Relaxed structures from a DFT study of the aqueous equilibrium [Pb(C2H3N3)(H2O)5]²⁺ ⇌ [Pb(C2H2N3)(H2O)4]⁺ + H2O + H⁺; ligand, in any protonation state: 1,2,4-triazole

They can include metastable forms and fragments. Learned potentials proposed many of the starting structures.

A dissolved species (2 C, 11 H, 3 N, 4 O and 1 Pb atoms, charge +2, singlet), relaxed in B3LYP-D4 in a continuum of water:
21
pbc="F F F"
Pb -0.021 1.918 0.247
C -0.324 -2.404 -1.07
N 0.146 -2.717 0.168
C 0.344 -1.542 0.809
N 0.012 -0.563 -0.004
N -0.411 -1.101 -1.188
H -0.582 -3.139 -1.831
H 0.716 -1.442 1.826
O 1.023 1.072 2.504
O 2.299 1.371 -0.803
O -0.802 1.397 -2.178
O -2.367 1.093 1.082
H 0.314 -3.652 0.542
H 1.084 1.815 3.127
H 1.941 0.778 2.38
H 2.687 2.153 -1.228
H 2.238 0.709 -1.511
H -0.808 0.406 -2.131
H -1.728 1.658 -2.31
H -2.733 0.384 0.526
H -3.028 1.804 1.044

A dissolved species (2 C, 13 H, 3 N, 5 O and 1 Pb atoms, charge +2, singlet), relaxed in B3LYP-D4 in a continuum of water:
24
pbc="F F F"
Pb 0.323 -1.514 -0.673
C -1.232 2.551 0.56
N -0.427 2.409 1.647
C 0.191 1.213 1.512
N -0.22 0.658 0.392
N -1.116 1.496 -0.212
H -1.865 3.416 0.376
H 0.904 0.795 2.218
O 0.522 -2.143 1.866
O 1.671 0.41 -2.173
O -2.103 -1.92 0.322
O -1.526 -0.324 -2.22
O 2.706 -0.655 0.222
H 1.239 -2.779 2.025
H 2.87 -0.105 -0.566
H 1.856 0.127 -3.083
H -2.734 -1.571 -0.328
H -1.581 0.516 -1.699
H -0.312 3.072 2.416
H -1.121 -0.072 -3.065
H -2.304 -2.868 0.375
H 3.378 -1.354 0.186
H 1.168 1.235 -2.266
H -0.283 -2.593 2.169

A dissolved species (2 C, 9 H, 3 N, 3 O and 1 Pb atoms, charge +2, singlet), relaxed in B3LYP-D4 in a continuum of water:
18
pbc="F F F"
Pb -1.291 -0.398 -1.694
C 0.801 1.83 1.635
N 1.942 1.601 0.93
C 1.578 0.906 -0.171
N 0.274 0.722 -0.133
N -0.219 1.303 1.003
H 0.764 2.371 2.579
H 2.257 0.563 -0.948
O -1.134 -2.186 0.034
O -2.731 0.66 0.179
O 0.972 -1.477 -2.312
H 2.887 1.894 1.18
H -1.854 -2.835 -0.056
H -1.231 -1.825 0.932
H -3.212 -0.014 0.687
H -2.016 0.991 0.78
H 1.347 -1.998 -1.583
H 0.867 -2.108 -3.043

A dissolved species (2 C, 7 H, 3 N, 2 O and 1 Pb atoms, charge +2, singlet), relaxed in B3LYP-D4 in a continuum of water:
15
pbc="F F F"
Pb -1.337 2.094 -0.343
C 1.799 -1.12 -0.023
N 2.147 -0.534 1.155
C 1.321 0.523 1.316
N 0.509 0.574 0.281
N 0.806 -0.458 -0.566
H 2.286 -2.003 -0.434
H 1.336 1.208 2.162
O -2.635 0.234 0.623
O -1.005 0.607 -2.267
H 2.888 -0.832 1.792
H -3.588 0.299 0.438
H -2.366 -0.641 0.293
H -0.352 -0.06 -1.925
H -1.807 0.111 -2.502

A dissolved species (2 C, 11 H, 3 N, 4 O and 1 Pb atoms, charge +2, singlet), relaxed in B3LYP-D4 in a continuum of water:
21
pbc="F F F"
Pb -1.687 -0.395 0.108
C 1.745 -0.505 0.647
N 0.72 0.133 0.011
C 1.306 1.123 -0.66
N 2.619 1.065 -0.427
N 2.92 0.04 0.401
H 1.61 -1.372 1.292
H 0.823 1.864 -1.294
O -1.629 2.21 0.26
O -1.272 0.117 -2.426
O -0.99 -0.257 2.63
O -0.522 -2.727 -0.183
H -2.506 2.556 0.493
H -0.484 -0.327 -2.779
H -1.716 -0.553 3.203
H 0.17 -2.729 -0.865
H -0.244 -0.837 2.856
H -2.007 -0.208 -2.97
H 3.347 1.681 -0.792
H -1.042 2.521 0.969
H -1.16 -3.399 -0.472

A dissolved species (2 C, 13 H, 3 N, 5 O and 1 Pb atoms, charge +2, singlet), relaxed in B3LYP-D4 in a continuum of water:
24
pbc="F F F"
Pb 0.126 -0.29 -1.542
C -0.069 0.324 2.987
N -0.823 1.395 2.74
C -0.908 1.425 1.39
N -0.246 0.432 0.809
N 0.284 -0.261 1.837
H 0.238 -0.052 3.962
H -1.455 2.171 0.818
O 1.44 -2.08 0.07
O -1.671 -2.058 -0.554
O 0.187 2.331 -1.747
O 2.489 0.785 -0.795
O -2.359 0.576 -1.589
H 3.229 0.389 -1.283
H -1.651 -2.897 -1.042
H 1.126 -2.991 -0.04
H -0.011 2.639 -2.646
H -2.829 -0.227 -1.304
H 0.85 -1.096 1.635
H 2.701 0.632 0.14
H -1.497 -2.305 0.368
H 1.131 2.522 -1.616
H 2.394 -2.113 -0.106
H -2.677 0.748 -2.49

A dissolved species (2 C, 11 H, 3 N, 4 O and 1 Pb atoms, charge +2, singlet), relaxed in B3LYP-D4 in a continuum of water:
21
pbc="F F F"
Pb 0.349 -1.389 -0.4
C -1.89 0.013 1.844
N -0.641 0.063 1.385
C -0.049 1.054 2.113
N -0.867 1.609 2.987
N -2.024 0.936 2.801
H -2.686 -0.654 1.515
H 0.988 1.359 1.989
O 2.543 -0.787 0.859
O 0.934 0.928 -1.144
O 1.428 -1.075 -2.984
O -1.89 -0.674 -1.516
H -2.856 1.153 3.35
H 3.259 -1.407 0.643
H 2.866 0.08 0.562
H 0.158 1.508 -1.219
H 1.205 0.729 -2.061
H 2.267 -1.534 -3.147
H 0.838 -1.372 -3.695
H -1.869 -0.814 -2.477
H -2.064 0.275 -1.407

A dissolved species (2 C, 11 H, 3 N, 4 O and 1 Pb atoms, charge +2, singlet), relaxed in B3LYP-D4 in a continuum of water:
21
pbc="F F F"
Pb 0.459 -1.544 -1.074
C 0.186 1.946 1.805
N -0.884 2.346 1.066
C -1.038 1.425 0.088
N -0.104 0.508 0.228
N 0.669 0.833 1.308
H 0.567 2.483 2.671
H -1.808 1.451 -0.68
O -1.77 -0.689 -2.165
O -1.108 -2.352 0.847
O 2.279 -1.281 0.764
O 1.694 0.427 -2.276
H 2.245 -2.023 1.389
H -2.536 -0.913 -1.61
H -1.028 -3.309 0.998
H 2.151 1.022 -1.659
H 1.906 -0.502 1.251
H -1.459 3.176 1.218
H -1.924 -1.161 -3
H -0.89 -1.946 1.702
H 2.391 0.103 -2.87

A dissolved species (2 C, 13 H, 3 N, 5 O and 1 Pb atoms, charge +2, singlet), relaxed in B3LYP-D4 in a continuum of water:
24
pbc="F F F"
Pb -1.436 0.407 -0.11
C 1.69 -0.516 1.08
N 0.915 -0.316 -0.026
C 1.711 -0.608 -1.051
N 2.903 -0.965 -0.566
N 2.912 -0.914 0.784
H 1.338 -0.36 2.097
H 1.462 -0.571 -2.109
O -1.44 -1.639 -1.8
O 0.002 2.706 0.033
O -0.522 1.326 -2.46
O -0.932 0.902 2.476
O -1.491 -1.934 1.193
H -1.595 -2.411 -1.231
H -0.845 -1.971 1.917
H 0.751 2.606 0.643
H -0.151 2.163 -2.13
H -1.301 1.759 2.743
H -2.349 -2.084 1.621
H -2.203 -1.615 -2.4
H 3.733 -1.245 -1.09
H -0.516 3.442 0.398
H -1.249 1.587 -3.047
H -1.387 0.251 3.035

A dissolved species (2 C, 9 H, 3 N, 3 O and 1 Pb atoms, charge +2, singlet), relaxed in B3LYP-D4 in a continuum of water:
18
pbc="F F F"
Pb -1.32 -0.313 -1.667
C 0.856 1.882 1.635
N 1.983 1.641 0.912
C 1.594 0.959 -0.188
N 0.288 0.793 -0.133
N -0.18 1.374 1.013
H 0.84 2.416 2.583
H 2.257 0.61 -0.976
O -1.238 -2.118 0.036
O -2.693 0.673 0.263
O 0.903 -1.52 -2.204
H 2.936 1.919 1.151
H -1.148 -2.998 -0.368
H -2.05 -2.16 0.569
H -3.144 -0.007 0.789
H -1.969 1.027 0.841
H 1.317 -1.928 -1.426
H 0.767 -2.25 -2.83

A dissolved species (2 C, 9 H, 3 N, 3 O and 1 Pb atoms, charge +2, singlet), relaxed in B3LYP-D4 in a continuum of water:
18
pbc="F F F"
Pb -1.304 -0.409 -1.681
C 0.805 1.843 1.619
N 1.944 1.592 0.918
C 1.574 0.89 -0.175
N 0.268 0.721 -0.138
N -0.22 1.32 0.991
H 0.772 2.394 2.557
H 2.251 0.529 -0.947
O -1.131 -2.198 0.046
O -2.735 0.663 0.19
O 0.964 -1.473 -2.311
H 2.892 1.878 1.167
H -1.874 -2.822 -0.013
H -1.178 -1.833 0.946
H -3.213 -0.002 0.711
H -2.018 1.006 0.781
H 1.333 -2.019 -1.596
H 0.867 -2.078 -3.065

A dissolved species with 12 outer waters (2 C, 37 H, 3 N, 17 O and 1 Pb atoms, charge +2, singlet), relaxed in B3LYP-D4 in a continuum of water:
60
pbc="F F F"
Pb -3.347 0.818 -0.07
C -0.039 1.685 0.569
N -0.888 0.806 -0.025
C -0.097 -0.161 -0.493
N 1.164 0.133 -0.188
N 1.223 1.306 0.482
H -0.358 2.598 1.068
H -0.407 -1.051 -1.033
O -2.946 -0.79 -2.102
O -3.251 3.506 0.636
O -2.802 2.28 -2.221
O -2.623 1.174 2.531
O -2.833 -1.561 0.999
H -2.604 -1.668 -1.817
H -2.099 -1.456 1.64
H -4.087 3.891 0.329
H -2.228 3.023 -1.937
H -3.404 1.117 3.101
H -2.511 -2.199 0.322
H -2.248 -0.404 -2.675
H 2.036 -0.388 -0.429
H -2.565 3.916 0.065
H -2.24 1.74 -2.82
H -2.045 0.424 2.81
O 4.828 -0.902 1.549
H 5.786 -1.004 1.658
H 4.404 -1.604 2.111
O -1.112 0.6 -3.654
H -1.161 0.614 -4.622
H -0.276 1.079 -3.413
O -2.064 -3.193 -1.088
H -1.133 -3.44 -1.19
H -2.591 -4.013 -1.261
O -1.016 -0.999 3.063
H -0.057 -0.82 3.228
H -1.307 -1.523 3.825
O 3.216 1.21 2.477
H 3.878 0.574 2.128
H 2.611 1.387 1.719
O 3.599 -0.994 -0.848
H 3.653 -1.883 -1.23
H 4.138 -1.014 -0.013
O 1.625 -0.607 3.721
H 1.63 -0.435 4.676
H 2.179 0.118 3.32
O 1.009 2.11 -2.948
H 1.915 1.767 -2.747
H 0.754 2.63 -2.171
O -3.652 -5.364 -1.537
H -3.541 -5.761 -2.415
H -3.507 -6.097 -0.918
O 3.41 -2.627 3.092
H 2.957 -3.315 2.581
H 2.702 -1.986 3.349
O -1.293 4.389 -1.147
H -1.329 5.27 -1.552
H -0.371 4.272 -0.869
O 3.564 1.263 -2.443
H 4.09 1.133 -3.246
H 3.658 0.427 -1.931

A dissolved species with 12 outer waters (2 C, 35 H, 3 N, 16 O and 1 Pb atoms, charge +2, singlet), relaxed in B3LYP-D4 in a continuum of water:
57
pbc="F F F"
Pb 0.269 -1.685 -0.317
C -1.832 -0.606 2.232
N -0.569 -0.586 1.803
C 0.075 0.218 2.691
N -0.728 0.68 3.633
N -1.932 0.146 3.327
H -2.665 -1.139 1.778
H 1.135 0.461 2.638
O 2.471 -1.215 0.929
O 0.235 0.747 -0.852
O 2.093 -1.18 -2.278
O -2.264 -1.22 -0.956
H -2.788 0.377 3.885
H 3.112 -1.704 0.365
H 2.658 -0.253 0.784
H -0.685 1.118 -0.74
H 0.47 0.871 -1.786
H 2.754 -1.85 -1.991
H 1.65 -1.525 -3.091
H -2.208 -1.247 -1.945
H -2.414 -0.278 -0.73
O -2.28 1.555 -0.407
H -2.677 2.105 -1.099
H -2.222 2.136 0.398
O 1.354 -0.584 -6.645
H 0.667 0.028 -6.953
H 2.124 -0.019 -6.47
O -0.832 2.843 5.419
H -0.088 3.443 5.258
H -0.674 2.066 4.824
O 0.613 -1.992 -4.426
H 0.692 -2.93 -4.658
H 0.875 -1.496 -5.244
O 2.147 -4.934 -0.283
H 2.345 -5.356 0.569
H 2.107 -5.669 -0.915
O -1.987 -1.386 -3.673
H -1.061 -1.583 -3.953
H -2.216 -0.56 -4.127
O 3.784 -2.845 -0.907
H 3.296 -3.681 -0.703
H 4.711 -3.091 -1.042
O -3.142 3.475 4.137
H -3.53 4.33 4.376
H -2.313 3.386 4.676
O -1.868 3.213 1.678
H -2.396 3.309 2.506
H -0.971 3.012 1.986
O -4.135 1 4.761
H -4.982 0.803 4.333
H -3.957 1.952 4.565
O 2.667 1.459 0.368
H 1.729 1.409 0.09
H 3.144 1.42 -0.495
O 3.708 1.045 -2.178
H 3.433 1.724 -2.813
H 3.098 0.283 -2.331

A dissolved species with 12 outer waters (2 C, 39 H, 3 N, 18 O and 1 Pb atoms, charge +2, singlet), relaxed in B3LYP-D4 in a continuum of water:
63
pbc="F F F"
Pb -1.402 -0.021 -0.407
C 1.537 -0.747 1.299
N 0.815 -0.977 0.173
C 1.494 -1.922 -0.476
N 2.572 -2.236 0.24
N 2.619 -1.502 1.376
H 1.261 -0.026 2.065
H 1.233 -2.373 -1.43
O -0.705 -1.367 -2.536
O -0.12 1.99 0.794
O -0.363 1.579 -2.354
O -1.706 -0.34 2.282
O -1.98 -2.603 0.139
H -1 -2.307 -2.554
H -1.574 -2.829 1.007
H 0.706 2.113 0.267
H -0.591 2.539 -2.36
H -1.188 0.3 2.824
H -2.959 -2.578 0.296
H -1.009 -0.944 -3.366
H 3.298 -2.919 0.02
H -0.695 2.776 0.61
H -0.638 1.233 -3.229
H -1.399 -1.242 2.534
O -4.656 -2.316 0.472
H -4.656 -1.508 1.046
H -5.116 -2.996 0.988
O 1.84 4.79 -1.606
H 2.02 3.839 -1.391
H 2.436 5.003 -2.341
O 1.651 -3.407 3.481
H 2.201 -2.814 2.936
H 1.967 -4.3 3.271
O -1.275 0.309 -4.68
H -0.739 0.251 -5.487
H -2.174 0.511 -4.984
O 1.962 2.148 -0.98
H 1.338 1.762 -1.631
H 2.772 1.58 -0.969
O -0.933 -2.948 2.683
H -1.49 -3.461 3.287
H 0.001 -3.141 2.953
O -0.755 4.31 -2.229
H 0.186 4.6 -2.092
H -1.103 4.843 -2.96
O -4.402 -0.087 2.023
H -3.422 -0.121 2.164
H -4.559 0.729 1.525
O 4.234 0.628 -0.965
H 4.611 0.423 -0.076
H 4.945 1.078 -1.445
O -1.775 4.092 0.288
H -1.527 4.254 -0.655
H -2.694 3.783 0.259
O 5.138 -0.137 1.548
H 5.122 0.574 2.207
H 4.325 -0.66 1.722
O -0.249 1.674 3.474
H -0.042 1.881 2.528
H 0.596 1.416 3.871
O -1.522 -3.966 -2.146
H -1.672 -3.622 -1.229
H -0.789 -4.595 -2.069

A dissolved species (2 C, 10 H, 3 N, 4 O and 1 Pb atoms, charge +1, singlet), relaxed in B3LYP-D4 in a continuum of water:
20
pbc="F F F"
Pb 0.981 1.289 0.577
C -1.756 -1.685 -1.257
N -0.921 -2.665 -0.84
C 0.045 -1.975 -0.211
N -0.182 -0.657 -0.239
N -1.348 -0.466 -0.917
H -2.676 -1.861 -1.817
H 0.918 -2.415 0.27
O 1.897 1 -1.902
O -0.804 0.881 2.439
O -1.175 2.161 -0.581
O 2.294 -0.653 1.822
H 2.144 1.852 -2.299
H 1.203 0.648 -2.484
H -1.609 0.479 2.074
H -1.101 1.716 2.835
H -1.485 1.253 -0.881
H -0.955 2.646 -1.393
H 2.835 -0.274 2.533
H 1.695 -1.273 2.269

A dissolved species (2 C, 8 H, 3 N, 3 O and 1 Pb atoms, charge +1, singlet), relaxed in B3LYP-D4 in a continuum of water:
17
pbc="F F F"
Pb -1.144 0.719 1.498
C 1.277 -1.476 -1.481
N 0.855 -2.639 -0.931
C 0.053 -2.218 0.061
N -0.013 -0.884 0.116
N 0.778 -0.399 -0.88
H 1.957 -1.411 -2.331
H -0.489 -2.865 0.751
O 1.232 0.684 2.544
O -2.713 0.601 -0.584
O 0.161 2.058 -0.127
H 0.55 1.29 -0.654
H 1.442 1.514 3.002
H -3.23 1.414 -0.706
H 1.927 0.585 1.872
H -2.215 0.495 -1.412
H -0.426 2.533 -0.737

A dissolved species (2 C, 6 H, 3 N, 2 O and 1 Pb atoms, charge +1, singlet), relaxed in B3LYP-D4 in a continuum of water:
14
pbc="F F F"
Pb -0.051 2.571 0.671
C 0.403 -1.72 -0.777
N 1.225 -1.907 0.291
C 1.291 -0.717 0.934
N 0.543 0.15 0.286
N -0.018 -0.478 -0.792
H 0.148 -2.496 -1.496
H 1.869 -0.528 1.836
O -1.765 1.889 1.891
O -1.311 1.826 -1.378
H -0.989 0.89 -1.47
H -2.048 1 1.624
H 1.701 -2.771 0.554
H -0.999 2.291 -2.172

A dissolved species (2 C, 4 H, 3 N, 1 O and 1 Pb atoms, charge +1, singlet), relaxed in B3LYP-D4 in a continuum of water:
11
pbc="F F F"
Pb -1.983 -0.217 1.775
C -0.6 -0.327 -1.358
N -0.351 -0.089 -0.071
C 0.977 0.232 -0.031
N 1.546 0.201 -1.219
N 0.533 -0.154 -2.041
H -1.552 -0.615 -1.802
H 1.508 0.487 0.884
O -0.247 0.339 2.989
H 0.68 -0.258 -3.046
H -0.509 0.401 3.921

A dissolved species (2 C, 6 H, 3 N, 2 O and 1 Pb atoms, charge +1, singlet), relaxed in B3LYP-D4 in a continuum of water:
14
pbc="F F F"
Pb 2.571 -0.637 0.259
C -1.916 0.055 -0.076
N -1.876 0.376 1.245
C -0.589 0.227 1.635
N 0.119 -0.165 0.598
N -0.713 -0.275 -0.483
H -2.818 0.076 -0.684
H -0.217 0.406 2.642
O 2.798 1.463 -0.395
O 1.424 -1.091 -1.945
H 1.964 1.812 -0.748
H 1.432 -2.039 -2.158
H 0.482 -0.874 -1.717
H -2.662 0.667 1.829

A dissolved species (2 C, 10 H, 3 N, 4 O and 1 Pb atoms, charge +1, singlet), relaxed in B3LYP-D4 in a continuum of water:
20
pbc="F F F"
Pb -0.169 -0.329 -1.68
C 0.697 0.973 2.473
N -0.601 0.75 2.785
C -1.106 0.306 1.622
N -0.18 0.258 0.659
N 0.989 0.691 1.207
H 1.441 1.347 3.178
H -2.144 0.015 1.461
O -0.657 2.279 -1.678
O 0.672 -2.527 -0.537
O -2.571 -1.173 -0.94
O 2.233 0.479 -1.123
H -2.943 -1.73 -1.643
H 2.051 0.621 -0.144
H 1.248 -2.324 0.219
H -0.288 2.712 -2.465
H 2.863 -0.257 -1.173
H -2.54 -1.75 -0.159
H -0.221 2.717 -0.928
H 1.224 -3.059 -1.133

A dissolved species (2 C, 12 H, 3 N, 5 O and 1 Pb atoms, charge +1, singlet), relaxed in B3LYP-D4 in a continuum of water:
23
pbc="F F F"
Pb 0.163 1.119 1.035
C -0.372 -1.787 -2.277
N -0.553 -2.758 -1.354
C -0.426 -2.086 -0.196
N -0.183 -0.789 -0.394
N -0.147 -0.587 -1.744
H -0.405 -1.952 -3.355
H -0.51 -2.527 0.796
O -1.303 1.909 -1.218
O 1.902 1.262 -1.178
O 2.513 -0.154 1.264
O -2.476 0.821 1.19
O -0.196 -0.711 2.844
H 3.079 0.222 1.957
H -0.961 1.156 -1.753
H -2.685 1.288 0.362
H 1.913 2.132 -1.605
H 0.632 -1.206 2.958
H -0.937 2.706 -1.631
H -2.875 1.361 1.891
H 1.309 0.706 -1.732
H -0.365 -0.308 3.711
H 2.884 0.179 0.428

A dissolved species (2 C, 8 H, 3 N, 3 O and 1 Pb atoms, charge +1, singlet), relaxed in B3LYP-D4 in a continuum of water:
17
pbc="F F F"
Pb 1.755 -0.943 0.428
C -1.47 0.124 -0.42
N -0.232 0.481 0.029
C -0.316 1.793 0.233
N -1.552 2.19 -0.083
N -2.301 1.146 -0.5
H -1.745 -0.895 -0.685
H 0.471 2.454 0.594
O 0.456 -2.528 -0.443
O 0.34 -1.451 2.62
O 2.144 -0.237 -2.111
H -1.939 3.133 -0.038
H 0.965 -3.353 -0.474
H 0.39 -0.725 3.264
H -0.603 -1.518 2.398
H 2.302 0.719 -2.184
H 1.335 -0.39 -2.626

A dissolved species (2 C, 8 H, 3 N, 3 O and 1 Pb atoms, charge +1, singlet), relaxed in B3LYP-D4 in a continuum of water:
17
pbc="F F F"
Pb -0.928 -1.049 1.449
C 0.98 0.601 -0.943
N -0.25 0.236 -0.588
C -1.051 0.727 -1.577
N -0.379 1.371 -2.513
N 0.902 1.279 -2.092
H 1.905 0.396 -0.407
H -2.133 0.604 -1.595
O 1.21 -0.988 2.07
O 0.114 -2.878 -0.129
O -0.966 1.42 2.415
H -0.289 1.967 1.984
H 1.284 -0.441 2.868
H -0.481 -3.084 -0.869
H 1.665 1.694 -2.628
H 0.223 -3.721 0.341
H -1.805 1.866 2.213

A dissolved species with 12 outer waters (2 C, 34 H, 3 N, 16 O and 1 Pb atoms, charge +1, singlet), relaxed in B3LYP-D4 in a continuum of water:
56
pbc="F F F"
Pb -0.55 -0.31 -1.566
C -0.369 2.249 2.107
N -1.497 1.624 2.506
C -1.79 0.832 1.456
N -0.901 0.965 0.474
N 0.026 1.878 0.89
H 0.174 2.98 2.707
H -2.639 0.154 1.403
O -1.582 1.92 -2.556
O 0.231 -2.056 0.193
O -2.919 -0.964 -0.931
O 1.76 0.993 -1.078
H -3.498 -0.31 -1.394
H 1.456 1.436 -0.25
H 0.588 -1.603 1
H -1.14 1.964 -3.441
H 2.508 0.391 -0.839
H -3.099 -1.854 -1.323
H -1.183 2.671 -2.047
H 1.015 -2.463 -0.261
O -1.943 0.723 5.047
H -1.762 1.422 5.693
H -1.853 1.16 4.151
O 1.848 2.919 -2.968
H 1.964 2.184 -2.312
H 2.735 3.266 -3.149
O 1.298 -0.731 2.326
H 0.843 -0.832 3.205
H 1.204 0.206 2.087
O 3.996 -1.082 2.125
H 4.235 -1.987 2.375
H 3.024 -1.01 2.3
O -0.163 3.865 -1.221
H 0.038 3.301 -0.444
H 0.604 3.732 -1.819
O -0.028 2.122 -4.806
H 0.218 1.265 -5.186
H 0.744 2.387 -4.248
O -3.17 -3.569 -1.713
H -2.595 -3.841 -0.954
H -2.658 -3.781 -2.508
O 0.074 -1.102 4.71
H 0.703 -1.019 5.443
H -0.634 -0.433 4.899
O 3.794 -0.752 -0.546
H 3.966 -0.869 0.427
H 4.649 -0.539 -0.949
O -4.167 1.151 -2.14
H -3.283 1.522 -2.382
H -4.623 1.005 -2.982
O -1.653 -4.011 0.505
H -1.186 -4.853 0.612
H -0.942 -3.325 0.445
O 2.358 -2.985 -1.201
H 2.801 -3.771 -0.85
H 2.977 -2.235 -1.021

A dissolved species with 12 outer waters (2 C, 32 H, 3 N, 15 O and 1 Pb atoms, charge +1, singlet), relaxed in B3LYP-D4 in a continuum of water:
53
pbc="F F F"
Pb -0.44 0.54 1.338
C 2.123 -2.358 -0.935
N 2.143 -3.11 0.185
C 1.336 -2.428 1.021
N 0.848 -1.33 0.45
N 1.356 -1.275 -0.817
H 2.668 -2.6 -1.848
H 1.103 -2.726 2.041
O 1.779 0.604 2.641
O -2.291 -0.936 0.251
O 0.371 1.258 -1.092
H 0.855 0.417 -1.296
H 1.866 1.512 3.026
H -2.986 -0.316 -0.073
H 2.503 0.523 1.969
H -1.902 -1.291 -0.578
H -0.432 1.263 -1.668
O 1.429 3.649 -0.479
H 1.066 2.78 -0.794
H 1.309 4.27 -1.214
O 1.903 3.163 3.59
H 1.214 3.583 3.016
H 1.583 3.273 4.498
O -0.836 -1.258 3.205
H -1.685 -1.098 3.649
H -0.168 -1.134 3.899
O -4.085 0.712 -1.042
H -4.649 0.04 -1.511
H -4.688 1.385 -0.692
O -3.397 -3.19 -2.364
H -3.429 -3.72 -1.553
H -2.55 -2.691 -2.308
O -1.171 -1.562 -2.312
H -1.398 -0.639 -2.565
H -0.253 -1.518 -1.976
O -5.347 -1.255 -2.385
H -6.141 -1.617 -1.962
H -4.682 -1.99 -2.359
O -1.892 1.094 -2.6
H -2.737 1.089 -2.083
H -2.064 1.593 -3.411
O 4.002 3.089 0.281
H 3.105 3.359 -0.038
H 4.608 3.321 -0.439
O 0.085 4.222 1.843
H 0.521 4.04 0.974
H -0.724 3.687 1.834
O 3.686 0.404 0.685
H 3.189 0.052 -0.071
H 3.838 1.359 0.474
O 3.516 -5.449 0.694
H 2.942 -6.172 0.403
H 3 -4.617 0.497

A dissolved species with 12 outer waters (2 C, 36 H, 3 N, 17 O and 1 Pb atoms, charge +1, singlet), relaxed in B3LYP-D4 in a continuum of water:
59
pbc="F F F"
Pb -0.701 -0.204 -1.591
C -0.214 0.176 2.817
N 0.469 1.32 2.579
C 0.401 1.436 1.24
N -0.282 0.433 0.693
N -0.681 -0.389 1.707
H -0.367 -0.251 3.808
H 0.849 2.24 0.659
O -2.24 1.857 -1.47
O -0.309 -3.153 0.988
O -2.808 -1.113 -0.055
O 1.785 -1.091 -1.22
H -3.082 -2.058 -0.185
H 2.094 -1.039 -0.282
H -0.417 -2.227 1.304
H -2.112 2.351 -2.312
H 1.848 -2.05 -1.458
H -2.335 -1.067 0.802
H -3.184 1.565 -1.405
H 0.635 -3.387 1.111
O 0.666 1.856 -2.073
H 0.16 2.411 -2.711
H 1.506 1.576 -2.511
O -3.675 -3.664 -0.439
H -3.228 -4.181 0.279
H -3.325 -4.029 -1.266
O -1.154 3.386 -3.466
H -1.16 4.273 -3.021
H -1.295 3.547 -4.41
O 2.935 0.637 -2.978
H 2.664 -0.055 -2.324
H 3.771 0.994 -2.644
O 2.437 -3.801 1.042
H 2.897 -4.398 1.651
H 2.756 -2.89 1.244
O 4.385 0.866 2.159
H 3.828 1.416 2.769
H 4.605 1.455 1.421
O -1.731 3.974 0.231
H -2.544 4.185 0.715
H -1.946 3.165 -0.292
O -2.323 -4.815 1.636
H -2.034 -5.732 1.517
H -1.516 -4.26 1.467
O -1.224 5.614 -1.911
H -1.392 5.109 -1.076
H -0.359 6.033 -1.784
O 2.706 -1.12 1.385
H 3.356 -0.413 1.641
H 1.975 -1.023 2.015
O 2.717 2.205 3.864
H 2.757 3.173 3.827
H 1.836 1.961 3.455
O -4.626 0.76 -0.837
H -5.179 0.373 -1.532
H -4.074 0.013 -0.496
O 2.053 -3.785 -1.682
H 1.203 -4.212 -1.868
H 2.22 -3.957 -0.726
